Relaxed point defects in Hg2LiInTe4 (I-4)

Each is one defect in a periodic cell, named by the atoms that it adds and removes. Nearby atoms may have rearranged, and its site needn't be the most stable one. Unless it was free, the lattice is the bulk crystal's, which may come from another functional.

One Hg vacancy (Hg15In8Li8Te32), relaxed in r2SCAN+rVV10:
63
Lattice="-12.8637 0 0 0 -12.8637 0 19.2956 19.2956 12.9491" pbc="T T T"
Hg -6.56 -6.453 0.022
In -3.191 -3.206 0.045
Hg -6.266 -0.079 0.008
In -9.561 -3.1 0.198
Te -11.256 0.94 0.837
Te -1.555 -1.443 1.389
Te -1.589 -7.98 1.541
Te -8.251 -8.147 1.595
Te -4.773 -4.918 1.633
Te -4.725 1.605 1.687
Te 1.654 -4.726 1.776
Te -7.915 -1.537 1.801
Li -3.184 -0.147 3.084
Li 3.117 0.012 3.054
Li -3.195 -6.494 3.165
Li 3.174 -6.461 3.185
Hg -0.353 -3.088 3.212
Hg -6.492 3.186 3.205
Hg -6.28 -3.28 3.345
Hg -0.437 3.504 3.622
Te 1.583 -1.554 4.724
Te -1.724 -4.924 4.841
Te 4.815 -4.945 4.786
Te -1.725 1.414 4.84
Te 4.708 1.511 4.779
Te -4.822 4.869 4.765
Te -4.731 -1.509 4.89
Te 1.655 4.854 4.86
Hg 3.211 -3.2 6.341
Hg 9.524 3.153 6.446
In 0.07 -0.015 6.494
In 6.373 0.001 6.479
In -0.029 6.429 6.489
In 6.45 6.407 6.495
Hg 3.289 3.174 6.563
Hg 9.631 9.618 6.575
Te 11.267 4.717 8.098
Te 1.54 8.11 8.057
Te 4.85 11.182 8.11
Te 1.546 1.647 8.187
Te 7.855 1.705 8.196
Te 4.839 4.871 8.181
Te 7.951 8.052 8.215
Te 11.309 11.278 8.156
Li 13.003 9.797 9.618
Li 12.793 3.182 9.743
Hg 9.83 6.516 9.699
Hg 3.297 12.891 9.748
Hg 9.561 12.881 9.705
Li 6.363 3.395 9.835
Hg 3.175 6.634 9.811
Li 6.246 9.545 9.789
Te 14.466 4.685 11.221
Te 11.604 8.107 11.169
Te 8.009 11.09 11.233
Te 14.458 11.269 11.332
Te 4.941 14.529 11.348
Te 11.159 14.586 11.339
Te 4.916 7.923 11.481
Te 8.172 5.38 11.838
In 9.738 9.424 12.736
In 16.116 9.603 12.877
Hg 6.719 12.925 12.935
